Relaxed structures from a DFT study of interstitial H in amorphous In-Ga-Zn oxide (In:Ga:Zn = 2:1:1)

They can include metastable forms and reference structures, such as a clean host or a free molecule. Learned potentials proposed many of the starting structures, and made any amorphous part.

A periodic cell (Ga18HIn36O99Zn18, charge +1), relaxed in HSE06:
172
Lattice="13.0108 0 0 0 13.0108 0 0 0 13.0108" pbc="T T T"
In 12.224 0.538 0.185
O 7.323 3.353 0.16
Zn 5.182 6.334 0.213
O 8.969 6.896 0.24
O 5.76 10.508 0.22
Zn 8.036 5.165 0.287
O 11.673 6.831 0.423
Zn 4.301 3.225 0.673
Zn 10.487 11.034 0.68
O 5.35 1.394 0.808
O 12.832 4.048 0.758
In 1.29 10.665 0.783
Ga 7.174 1.67 0.891
Ga 0.215 5.845 1.038
O 6.444 7.57 1.081
O 3.208 9.885 1.301
O 4.557 4.963 1.36
Zn 11.054 3.381 1.478
O 9.592 4.714 1.488
O 0.576 8.761 1.453
Zn 2.494 7.943 1.561
Zn 1.02 2.709 1.677
O 2.915 2.384 1.758
In 3.489 0.412 1.879
O 12.347 11.167 1.868
O 12.85 1.07 2.042
O 1.682 6.253 2.104
In 10.258 6.751 2.084
Zn 5.998 10.71 2.101
O 8.217 1.69 2.395
O 9.712 11.751 2.376
O 1.918 11.924 2.515
O 10.396 8.841 2.575
Zn 12.262 9.366 2.759
O 12.117 5.943 2.889
O 4.775 12.12 2.932
Ga 0.138 12.495 2.863
In 8.598 3.688 2.966
In 7.004 7.751 3.04
Zn 9.373 0.416 3.133
Ga 4.99 4.93 3.123
O 7.601 9.88 3.055
O 6.537 3.939 3.213
Ga 9.405 10.203 3.335
O 10.654 3.046 3.429
O 5.196 9.388 3.381
In 3.317 10.43 3.394
O 0.968 3.401 3.535
O 8.597 6.447 3.491
O 5.376 6.637 3.784
O 2.691 8.272 3.765
In 0.846 6.927 3.862
O 3 1.017 4.24
In 12.214 4.256 4.217
Ga 2.529 2.838 4.266
O 3.894 4.114 4.372
O 12.97 8.695 4.489
O 12.949 12.417 4.643
Ga 4.164 7.712 4.688
Ga 6.359 9.89 4.788
Zn 6.557 3.143 4.933
In 4.763 12.972 4.995
O 9.637 0.575 5.137
O 8.559 3.859 5.102
O 9.905 10.561 5.113
Ga 8.812 5.799 5.229
O 6.407 1.277 5.346
O 3.261 11.332 5.34
Zn 1.788 12.777 5.277
O 7.556 8.618 5.377
O 6.395 11.577 5.421
O 0.328 5.677 5.567
O 10.586 5.824 5.57
In 10.101 2.582 5.806
O 5.001 8.989 5.842
In 11.322 11.969 5.785
O 12.03 3.152 6.021
In 7.842 12.903 6.053
O 2.277 3.049 6.189
O 4.033 6.597 6.239
Ga 0.44 9.063 6.197
O 7.586 6.142 6.5
O 5.801 3.759 6.612
In 3.827 4.514 6.57
Ga 11.86 6.319 6.726
In 8.87 9.479 6.723
O 2.164 8.91 6.816
O 12.529 10.515 6.917
O 4.241 0.501 7.035
O 1.253 0.117 7.078
In 0.637 4.067 7.088
In 6.016 7.47 7.058
In 3.844 10.211 7.145
O 12.781 7.759 7.356
O 8.692 11.48 7.462
O 11.216 0.039 7.596
In 5.552 1.942 7.636
O 9.277 2.872 7.777
O 10.117 8.273 7.818
In 2.562 1.441 7.883
O 7.229 0.704 7.951
In 7.258 4.697 7.964
O 2.371 5.263 8.049
In 2.866 7.304 8.002
O 12.079 5.151 8.213
O 7.381 8.641 8.231
In 0.718 11.592 8.29
O 4.601 8.518 8.44
O 3.837 2.973 8.517
O 0.786 2.517 8.582
O 5.733 5.959 8.594
O 5.4 11.005 8.615
Ga 9.98 12.176 8.624
Zn 12.252 1.235 8.844
In 11.818 8.896 8.842
O 2.688 10.918 8.83
Zn 8.768 7.353 8.929
Ga 8.295 1.887 9.036
Zn 7.057 12.088 9.005
O 8.838 5.448 9.127
O 6.664 2.995 9.153
In 10.363 4.049 9.288
H 0.825 3.138 9.394
Ga 6.136 9.389 9.432
O 10.73 10.758 9.522
O 0.314 10.07 9.706
O 9.08 0.288 9.758
O 2.195 7.83 9.934
Ga 4.168 11.759 9.859
O 0.135 12.826 9.879
O 3.232 0.42 9.977
In 3.102 4.199 9.993
Zn 12.9 5.821 10.041
O 11.34 2.358 10.1
O 7.59 10.674 10.247
Ga 2.093 9.66 10.286
O 1.03 4.226 10.432
Zn 5.574 6.599 10.378
O 11.996 7.539 10.481
O 8.662 2.824 10.656
O 5.707 12.637 10.749
O 9.039 7.996 10.796
O 11.24 4.939 11.021
O 3.831 5.799 10.994
O 6.028 8.412 11.013
In 9.533 9.999 11.008
Zn 12.203 11.325 11.046
O 3.74 10.377 11.083
In 6.675 3.631 11.2
In 1.65 0.271 11.337
In 9.626 1.232 11.635
O 4.573 3.059 11.569
Ga 2.593 7.024 11.59
In 12.478 3.343 11.705
In 10.39 6.668 11.713
In 4.61 0.999 11.808
O 6.607 5.632 11.84
O 1.549 9.392 12.049
In 7.078 11.643 12.096
O 11.314 9.842 12.227
O 10.715 12.486 12.212
O 0.692 1.794 12.295
O 1.021 6.498 12.349
In 12.814 8.342 12.41
In 7.538 8.294 12.51
O 0.471 11.985 12.453
O 7.869 0.47 12.658
Ga 4.21 9.629 12.72
O 8.524 10.211 12.817
O 3.153 12.974 12.828
O 10.927 2.218 12.949
O 3.765 7.772 12.865

A periodic cell (Ga18HIn36O99Zn18, charge +1), relaxed in r2SCAN:
172
Lattice="13.0108 0 0 0 13.0108 0 0 0 13.0108" pbc="T T T"
In 12.216 0.541 0.213
O 7.313 3.374 0.202
Zn 5.209 6.308 0.224
O 5.821 10.379 0.192
Zn 8.034 5.185 0.26
O 8.917 6.952 0.252
O 11.655 6.847 0.394
Zn 4.376 3.203 0.722
Zn 10.462 11.042 0.677
O 12.858 4.077 0.756
In 1.335 10.676 0.778
O 5.354 1.365 0.93
Ga 7.181 1.688 0.941
Ga 0.173 5.874 1.105
O 6.407 7.577 1.108
O 3.231 9.764 1.27
Zn 1.097 2.631 1.357
O 9.629 4.744 1.413
O 4.521 4.969 1.375
Zn 2.405 7.794 1.357
Zn 11.094 3.41 1.461
O 0.582 8.755 1.521
O 12.346 11.198 1.817
In 3.519 0.395 1.949
O 2.929 2.44 1.942
In 10.23 6.8 2.048
O 12.952 1.102 2.055
Zn 5.994 10.651 2.078
O 1.679 6.135 2.243
O 8.261 1.723 2.418
O 9.732 11.783 2.381
O 1.936 11.872 2.531
O 10.386 8.881 2.568
Zn 12.244 9.423 2.759
Ga 0.155 12.488 2.849
In 8.63 3.75 2.931
O 12.1 6.045 2.875
O 4.802 12.034 2.934
H 1.442 4.502 3.011
O 7.601 9.911 3.046
Zn 9.384 0.432 3.142
Ga 5.038 4.936 3.118
In 7.018 7.75 3.061
O 6.553 3.902 3.182
Ga 9.398 10.24 3.343
O 10.688 3.105 3.385
O 1.049 3.69 3.421
O 5.216 9.314 3.385
In 3.314 10.331 3.364
O 8.592 6.38 3.466
O 5.419 6.603 3.843
O 2.679 8.262 3.834
In 0.844 7.055 3.908
Ga 2.624 2.792 4.095
O 3.003 0.949 4.194
O 3.92 4.106 4.329
In 12.084 4.415 4.264
O 12.914 8.796 4.526
O 12.947 12.36 4.622
Ga 4.174 7.683 4.702
Ga 6.367 9.86 4.79
Zn 6.595 3.094 4.901
In 4.786 12.904 4.991
O 9.667 0.568 5.14
O 8.575 3.842 5.094
O 9.881 10.595 5.123
Ga 8.801 5.783 5.227
Zn 1.801 12.659 5.228
O 6.43 1.228 5.303
O 7.593 8.581 5.329
O 3.279 11.28 5.316
O 10.598 5.822 5.525
O 6.398 11.518 5.494
O 0.288 5.718 5.568
In 11.32 12.009 5.815
In 10.091 2.556 5.858
O 5.02 8.961 5.859
O 2.227 3.03 6.021
O 12.038 3.127 5.96
In 7.863 12.869 6.057
Ga 0.423 9.113 6.235
O 4.005 6.572 6.252
In 3.805 4.474 6.521
O 7.611 6.137 6.517
O 5.82 3.719 6.566
Ga 11.825 6.369 6.744
In 8.872 9.474 6.721
O 2.149 8.948 6.836
O 1.223 0.051 6.996
O 4.208 0.467 7.004
O 12.464 10.524 6.987
In 0.589 4.023 7.108
In 6.003 7.437 7.07
In 3.861 10.214 7.159
O 12.806 7.767 7.39
O 8.74 11.488 7.493
O 11.238 0.147 7.612
In 5.521 1.912 7.633
In 2.492 1.494 7.689
O 9.193 2.884 7.788
O 10.125 8.215 7.792
O 7.205 0.668 7.948
In 7.248 4.647 7.951
O 2.25 5.269 7.952
In 2.818 7.301 8.002
O 11.98 5.152 8.189
O 7.373 8.653 8.214
In 0.731 11.616 8.325
O 3.818 3.022 8.383
O 4.574 8.501 8.459
O 0.938 2.57 8.607
O 5.732 5.935 8.571
O 5.413 10.998 8.622
Ga 10.03 12.245 8.639
Zn 12.406 1.364 8.846
In 11.801 8.951 8.832
Zn 8.735 7.346 8.922
O 2.701 10.925 8.854
Zn 7.098 12.046 9.009
Ga 8.234 1.863 9.059
O 6.611 2.949 9.175
O 8.775 5.455 9.165
In 10.28 4.029 9.338
Ga 6.115 9.365 9.442
O 10.75 10.802 9.529
O 0.32 10.089 9.729
O 9.045 0.282 9.785
In 2.751 4.131 9.773
Zn 12.756 5.889 9.918
Ga 4.184 11.752 9.881
O 0.147 12.878 9.902
O 3.299 0.422 10.046
O 2.138 7.805 9.953
O 11.342 2.354 10.114
Ga 2.102 9.648 10.306
O 7.584 10.636 10.27
Zn 5.505 6.535 10.362
O 11.963 7.585 10.49
O 8.649 2.846 10.657
O 0.971 4.621 10.683
O 3.761 5.643 10.798
O 8.992 8.024 10.781
O 5.743 12.603 10.781
O 11.158 4.957 11.027
O 5.98 8.364 11.006
In 9.542 10.017 11.008
O 3.766 10.341 11.088
Zn 12.229 11.348 11.065
In 6.62 3.616 11.223
In 1.673 0.326 11.345
Ga 2.582 6.834 11.511
In 9.639 1.261 11.64
In 12.509 3.405 11.648
O 4.613 2.999 11.705
In 10.335 6.697 11.707
O 6.571 5.632 11.848
In 4.64 0.953 11.863
O 1.518 9.466 12.06
In 7.106 11.654 12.126
O 11.319 9.872 12.234
O 10.708 12.499 12.212
O 0.762 1.884 12.376
In 12.811 8.369 12.417
In 7.48 8.358 12.525
O 0.484 12.041 12.464
O 1.165 6.681 12.645
O 7.864 0.509 12.679
Ga 4.245 9.516 12.684
O 3.783 7.664 12.763
O 10.968 2.238 12.947
O 8.568 10.248 12.854
O 3.132 12.999 12.915

A periodic cell (Ga18HIn36O99Zn18, charge +1), relaxed in HSE06:
172
Lattice="13.0108 0 0 0 13.0108 0 0 0 13.0108" pbc="T T T"
In 12.216 0.562 0.19
O 7.344 3.336 0.205
Zn 5.211 6.311 0.237
O 8.931 6.922 0.235
O 5.791 10.417 0.218
Zn 8.037 5.16 0.269
O 11.656 6.857 0.393
Zn 4.4 3.182 0.734
O 12.854 4.086 0.733
Zn 10.471 11.046 0.685
In 1.322 10.679 0.786
Ga 7.183 1.655 0.947
O 5.362 1.336 0.963
Ga 0.164 5.878 1.097
O 6.428 7.582 1.09
Zn 1.089 2.631 1.345
Zn 2.377 7.798 1.331
O 3.208 9.761 1.28
Zn 11.083 3.424 1.431
O 4.559 4.95 1.382
O 9.608 4.746 1.453
O 0.567 8.764 1.506
O 12.344 11.195 1.828
In 3.514 0.387 1.974
O 12.953 1.091 2.027
O 2.924 2.432 1.953
In 10.22 6.8 2.051
Zn 5.996 10.66 2.1
O 1.661 6.147 2.239
O 8.268 1.692 2.416
O 9.72 11.757 2.396
O 1.928 11.861 2.549
O 10.386 8.869 2.581
Zn 12.241 9.418 2.764
Ga 0.148 12.491 2.841
In 8.643 3.695 2.941
O 12.091 6.046 2.864
H 1.433 4.52 3
In 7.002 7.763 3.045
O 4.786 12.032 2.957
Ga 5.068 4.937 3.123
O 7.601 9.893 3.075
Zn 9.373 0.401 3.175
O 6.586 3.919 3.213
O 10.707 3.098 3.358
O 1.052 3.706 3.405
O 5.217 9.322 3.399
Ga 9.399 10.22 3.365
In 3.315 10.325 3.374
O 8.587 6.441 3.47
O 5.411 6.62 3.819
In 0.843 7.059 3.9
O 2.679 8.264 3.854
Ga 2.636 2.801 4.049
O 3.006 0.957 4.2
In 12.072 4.419 4.238
O 3.941 4.098 4.316
O 12.94 8.797 4.525
O 12.929 12.391 4.613
Ga 4.176 7.684 4.707
Ga 6.362 9.864 4.811
Zn 6.601 3.084 4.925
In 4.79 12.91 5
O 8.602 3.838 5.087
O 9.904 10.59 5.138
O 9.651 0.573 5.165
Ga 8.791 5.788 5.206
Zn 1.799 12.635 5.212
O 6.449 1.208 5.258
O 3.29 11.275 5.328
O 7.587 8.611 5.382
O 0.273 5.726 5.543
O 10.583 5.849 5.509
O 6.398 11.526 5.5
In 11.337 11.996 5.826
In 10.094 2.55 5.865
O 12.02 3.158 5.936
O 5.011 8.96 5.865
O 2.22 3.074 5.982
In 7.843 12.885 6.079
O 4.024 6.567 6.247
Ga 0.432 9.108 6.24
In 3.809 4.484 6.49
O 7.569 6.111 6.474
O 5.803 3.7 6.585
Ga 11.819 6.371 6.717
In 8.869 9.502 6.742
O 2.151 8.929 6.852
O 1.251 0.034 6.991
O 4.206 0.531 6.982
O 12.508 10.539 6.982
In 0.573 4.05 7.07
In 6.023 7.456 7.063
In 3.854 10.201 7.17
O 12.766 7.78 7.373
O 8.731 11.508 7.498
O 11.251 0.119 7.614
In 2.466 1.55 7.576
In 5.496 1.935 7.699
O 9.223 2.854 7.789
O 10.116 8.273 7.821
In 7.221 4.671 7.949
O 2.248 5.292 7.916
O 7.177 0.685 7.966
In 2.854 7.303 8.004
O 11.977 5.162 8.161
O 7.375 8.649 8.226
In 0.753 11.626 8.335
O 3.78 3.03 8.385
O 0.927 2.587 8.534
O 4.582 8.507 8.451
O 5.738 5.967 8.565
O 5.408 10.991 8.643
Ga 10.03 12.243 8.643
Zn 12.42 1.365 8.848
In 11.808 8.96 8.837
Zn 8.748 7.352 8.927
O 2.706 10.914 8.864
Zn 7.086 12.053 9.03
Ga 8.242 1.868 9.053
O 8.789 5.447 9.101
O 6.625 2.979 9.18
In 10.278 4.03 9.321
Ga 6.123 9.357 9.446
O 10.747 10.807 9.542
In 2.704 4.164 9.722
O 0.322 10.094 9.721
O 9.053 0.291 9.779
Zn 12.732 5.891 9.894
O 2.157 7.807 9.95
Ga 4.186 11.73 9.911
O 0.171 12.883 9.905
O 3.32 0.385 10.123
O 11.358 2.386 10.086
Ga 2.1 9.642 10.311
O 7.596 10.633 10.274
Zn 5.504 6.512 10.372
O 11.971 7.595 10.491
O 8.645 2.825 10.66
O 0.946 4.616 10.655
O 3.738 5.626 10.785
O 9.018 8.015 10.787
O 5.749 12.579 10.812
O 11.142 4.965 11.009
O 6.01 8.347 11.001
In 9.544 10.007 11.008
O 3.763 10.319 11.103
Zn 12.237 11.344 11.068
In 6.631 3.585 11.244
In 1.678 0.324 11.366
Ga 2.587 6.837 11.506
In 12.496 3.41 11.627
In 9.61 1.244 11.655
O 4.669 2.943 11.742
In 10.357 6.701 11.711
In 4.643 0.91 11.901
O 6.565 5.597 11.853
O 1.496 9.485 12.059
In 7.105 11.619 12.132
O 11.315 9.874 12.231
O 10.707 12.512 12.231
O 0.751 1.891 12.355
In 12.809 8.377 12.417
In 7.505 8.317 12.503
O 0.482 12.051 12.476
O 1.171 6.693 12.643
O 7.862 0.471 12.691
Ga 4.238 9.525 12.71
O 3.786 7.667 12.757
O 8.552 10.209 12.838
O 10.96 2.244 12.916
O 3.118 0 12.957

A periodic cell (Ga18HIn36O99Zn18, charge +1), relaxed in r2SCAN:
172
Lattice="13.0108 0 0 0 13.0108 0 0 0 13.0108" pbc="T T T"
In 12.23 0.569 0.17
O 7.305 3.41 0.209
O 5.845 10.372 0.187
Zn 8.025 5.214 0.284
Zn 5.174 6.295 0.25
O 8.913 6.962 0.268
O 11.63 6.852 0.392
Zn 4.306 3.231 0.678
O 12.84 4.062 0.748
Zn 10.482 11.059 0.672
In 1.321 10.683 0.772
O 5.365 1.385 0.892
Ga 7.184 1.711 0.933
Ga 0.148 5.851 1.041
O 6.401 7.542 1.125
O 3.255 9.848 1.257
O 9.647 4.761 1.433
O 4.348 5.014 1.438
Zn 2.472 7.949 1.395
Zn 11.075 3.385 1.465
O 0.615 8.701 1.525
Zn 1.02 2.684 1.612
O 2.921 2.416 1.792
O 12.359 11.13 1.831
In 3.504 0.421 1.912
H 2.573 5.494 1.999
O 12.856 1.063 2.054
O 1.838 6.138 2.113
In 10.262 6.788 2.068
Zn 5.991 10.673 2.076
O 8.277 1.745 2.405
O 9.748 11.781 2.382
O 1.921 11.894 2.521
O 10.402 8.853 2.602
O 12.272 6.038 2.834
Zn 12.273 9.371 2.776
Ga 0.123 12.466 2.846
In 8.631 3.771 2.945
O 4.795 12.065 2.917
O 7.602 9.902 3.027
Zn 9.398 0.443 3.128
In 7.034 7.745 3.073
O 6.535 3.904 3.161
Ga 5.017 4.918 3.156
Ga 9.403 10.233 3.334
O 10.687 3.123 3.409
O 5.198 9.335 3.381
In 3.318 10.386 3.364
O 0.988 3.448 3.461
O 8.612 6.378 3.478
O 5.424 6.6 3.844
O 2.696 8.199 3.752
In 0.907 6.972 3.937
O 3.004 0.986 4.194
Ga 2.52 2.821 4.222
In 12.255 4.279 4.227
O 3.878 4.116 4.363
O 12.961 8.731 4.513
O 12.948 12.347 4.626
Ga 4.184 7.69 4.699
Ga 6.356 9.876 4.783
Zn 6.588 3.118 4.902
In 4.772 12.941 4.984
O 9.666 0.586 5.133
O 8.557 3.862 5.098
O 9.868 10.597 5.117
Ga 8.837 5.796 5.246
Zn 1.796 12.725 5.228
O 6.425 1.254 5.304
O 7.575 8.589 5.319
O 3.269 11.299 5.311
O 10.635 5.825 5.497
O 6.395 11.543 5.462
O 0.35 5.668 5.566
In 10.096 2.59 5.837
In 11.309 12.01 5.806
O 5.011 8.973 5.853
O 12.04 3.124 6.021
In 7.86 12.888 6.044
O 2.246 3.02 6.132
Ga 0.415 9.092 6.226
O 4.006 6.582 6.252
O 7.641 6.161 6.537
O 5.825 3.747 6.571
In 3.805 4.48 6.568
Ga 11.877 6.311 6.712
In 8.854 9.485 6.717
O 2.151 8.932 6.808
O 1.246 0.055 7.012
O 4.226 0.468 7.016
O 12.453 10.502 6.968
In 5.997 7.442 7.074
In 0.604 3.972 7.19
In 3.848 10.222 7.151
O 12.795 7.745 7.376
O 8.72 11.497 7.485
O 11.243 0.118 7.615
In 5.531 1.93 7.623
In 2.526 1.438 7.828
O 9.188 2.91 7.781
O 10.096 8.249 7.807
O 7.21 0.684 7.94
In 7.265 4.661 7.958
O 2.275 5.27 8.001
In 2.814 7.306 8.008
O 12.005 5.142 8.2
O 7.356 8.663 8.216
In 0.708 11.603 8.303
O 3.842 3.021 8.435
O 4.567 8.508 8.458
O 5.74 5.944 8.588
O 5.405 11.005 8.612
Ga 10.017 12.236 8.637
O 0.942 2.521 8.678
In 11.79 8.938 8.82
O 2.687 10.924 8.843
Zn 12.391 1.34 8.858
Zn 8.724 7.358 8.923
Zn 7.091 12.056 8.994
Ga 8.239 1.877 9.053
O 6.619 2.965 9.173
O 8.781 5.468 9.194
In 10.289 4.035 9.339
Ga 6.105 9.378 9.446
O 10.738 10.796 9.528
O 0.31 10.073 9.718
O 9.041 0.289 9.776
In 2.81 4.139 9.839
Zn 12.77 5.892 9.94
Ga 4.176 11.765 9.863
O 0.139 12.846 9.896
O 3.279 0.436 9.988
O 2.137 7.814 9.959
O 11.324 2.346 10.11
Ga 2.089 9.657 10.303
O 7.575 10.648 10.265
Zn 5.504 6.559 10.375
O 11.942 7.582 10.487
O 8.645 2.856 10.658
O 0.986 4.607 10.672
O 8.962 8.023 10.795
O 5.728 12.616 10.77
O 3.772 5.678 10.866
O 11.172 4.957 11.032
O 5.953 8.393 11.027
In 9.533 10.01 11.007
O 3.752 10.36 11.075
Zn 12.215 11.35 11.053
In 6.633 3.638 11.219
In 1.673 0.316 11.33
Ga 2.567 6.871 11.532
In 9.643 1.266 11.627
In 12.528 3.392 11.638
O 4.598 3.032 11.673
In 10.309 6.686 11.699
In 4.643 0.979 11.853
O 6.538 5.647 11.876
O 1.518 9.448 12.066
In 7.11 11.674 12.115
O 11.316 9.871 12.234
O 10.71 12.501 12.202
O 0.742 1.856 12.328
In 12.795 8.368 12.405
O 0.479 12.028 12.455
O 1.101 6.645 12.589
In 7.465 8.371 12.55
O 7.866 0.528 12.669
Ga 4.262 9.546 12.659
O 3.761 7.697 12.799
O 10.95 2.251 12.937
O 8.567 10.261 12.852
O 3.158 12.957 12.863

A periodic cell (Ga18HIn36O99Zn18, charge +1), relaxed in HSE06:
172
Lattice="13.0108 0 0 0 13.0108 0 0 0 13.0108" pbc="T T T"
In 12.238 0.598 0.143
O 7.343 3.367 0.213
O 8.925 6.934 0.245
O 5.811 10.404 0.209
Zn 8.031 5.186 0.287
Zn 5.178 6.298 0.267
O 11.635 6.852 0.384
Zn 4.329 3.202 0.715
O 12.846 4.071 0.727
Zn 10.489 11.072 0.68
In 1.306 10.691 0.782
O 5.373 1.343 0.937
Ga 7.185 1.678 0.944
Ga 0.143 5.854 1.046
O 6.42 7.549 1.109
Zn 2.395 7.926 1.261
O 3.222 9.813 1.261
Zn 11.067 3.403 1.431
O 4.374 5 1.449
O 9.632 4.767 1.465
O 0.58 8.72 1.513
Zn 1.025 2.688 1.608
O 12.354 11.138 1.843
In 3.505 0.403 1.945
O 2.931 2.404 1.855
O 12.877 1.055 2.019
H 2.574 5.521 2.036
O 1.837 6.156 2.131
In 10.252 6.791 2.064
Zn 5.985 10.67 2.097
O 8.285 1.719 2.408
O 9.728 11.756 2.394
O 1.916 11.871 2.539
O 10.396 8.842 2.611
O 12.273 6.048 2.824
Zn 12.26 9.378 2.788
Ga 0.123 12.473 2.84
In 8.645 3.726 2.948
O 4.773 12.045 2.943
In 7.017 7.755 3.058
O 7.598 9.885 3.051
Zn 9.384 0.413 3.158
O 6.564 3.916 3.186
Ga 5.044 4.921 3.162
O 10.708 3.122 3.377
O 5.197 9.331 3.402
Ga 9.399 10.215 3.354
In 3.31 10.355 3.374
O 0.991 3.455 3.451
O 8.603 6.429 3.472
O 5.419 6.614 3.828
O 2.684 8.216 3.826
In 0.906 6.994 3.932
O 3.01 0.975 4.21
Ga 2.543 2.816 4.162
In 12.257 4.279 4.193
O 3.894 4.11 4.349
O 12.97 8.74 4.52
O 12.929 12.385 4.618
Ga 4.188 7.689 4.712
Ga 6.354 9.875 4.804
Zn 6.601 3.102 4.919
In 4.776 12.932 4.997
O 8.584 3.858 5.084
O 9.894 10.596 5.128
O 9.649 0.593 5.155
Ga 8.821 5.806 5.222
Zn 1.794 12.693 5.222
O 6.434 1.233 5.278
O 3.276 11.283 5.326
O 7.582 8.619 5.362
O 0.329 5.679 5.536
O 10.609 5.866 5.486
O 6.401 11.547 5.465
In 10.096 2.586 5.841
In 11.325 12.001 5.819
O 5.012 8.968 5.869
O 12.024 3.151 5.988
O 2.243 3.047 6.091
In 7.844 12.901 6.067
Ga 0.423 9.088 6.235
O 4.031 6.572 6.257
In 3.808 4.483 6.529
O 7.594 6.133 6.49
O 5.812 3.727 6.583
Ga 11.865 6.32 6.683
In 8.856 9.514 6.733
O 2.147 8.916 6.84
O 1.262 0.048 7.014
O 4.228 0.516 7.006
O 12.497 10.52 6.969
In 0.591 3.995 7.131
In 6.016 7.455 7.074
In 3.84 10.204 7.165
O 12.753 7.759 7.363
O 8.722 11.517 7.488
O 11.257 0.1 7.616
In 2.51 1.492 7.723
In 5.518 1.947 7.673
O 9.211 2.882 7.778
O 10.09 8.312 7.84
O 2.261 5.289 7.947
O 7.19 0.694 7.959
In 7.241 4.679 7.954
In 2.848 7.303 8.009
O 12.002 5.147 8.162
O 7.358 8.662 8.222
In 0.731 11.612 8.317
O 3.816 3.032 8.429
O 4.571 8.51 8.458
O 0.957 2.565 8.625
O 5.758 5.975 8.587
O 5.398 10.998 8.634
Ga 10.022 12.242 8.642
In 11.798 8.954 8.825
Zn 12.419 1.35 8.862
Zn 8.736 7.365 8.925
O 2.691 10.913 8.853
Ga 8.247 1.882 9.05
Zn 7.077 12.062 9.014
O 8.798 5.462 9.124
O 6.632 2.989 9.177
In 10.285 4.036 9.315
Ga 6.113 9.37 9.448
O 10.738 10.809 9.547
O 0.312 10.08 9.715
O 9.055 0.303 9.774
In 2.722 4.159 9.756
Zn 12.732 5.901 9.894
Ga 4.174 11.748 9.888
O 0.162 12.857 9.896
O 2.142 7.809 9.952
O 3.3 0.409 10.055
O 11.351 2.389 10.075
Ga 2.084 9.647 10.311
O 7.587 10.65 10.267
Zn 5.5 6.531 10.389
O 11.952 7.598 10.492
O 8.643 2.838 10.662
O 0.961 4.649 10.671
O 3.74 5.638 10.813
O 8.99 8.018 10.795
O 5.73 12.59 10.804
O 11.151 4.969 11.006
O 5.99 8.374 11.016
In 9.533 10.004 11.005
O 3.742 10.341 11.089
Zn 12.22 11.354 11.058
In 6.635 3.602 11.243
In 1.683 0.317 11.347
Ga 2.567 6.841 11.502
In 9.61 1.252 11.648
In 12.515 3.409 11.615
O 4.663 2.971 11.737
In 10.329 6.692 11.699
In 4.645 0.934 11.895
O 6.528 5.607 11.884
O 1.492 9.464 12.07
In 7.105 11.639 12.123
O 11.307 9.88 12.233
O 10.713 12.522 12.224
O 0.733 1.872 12.288
In 12.782 8.381 12.408
In 7.487 8.335 12.529
O 0.48 12.042 12.464
O 1.148 6.69 12.643
O 7.863 0.488 12.685
O 3.775 7.688 12.748
Ga 4.253 9.547 12.679
O 8.546 10.222 12.834
O 10.948 2.263 12.902
O 3.137 12.976 12.911
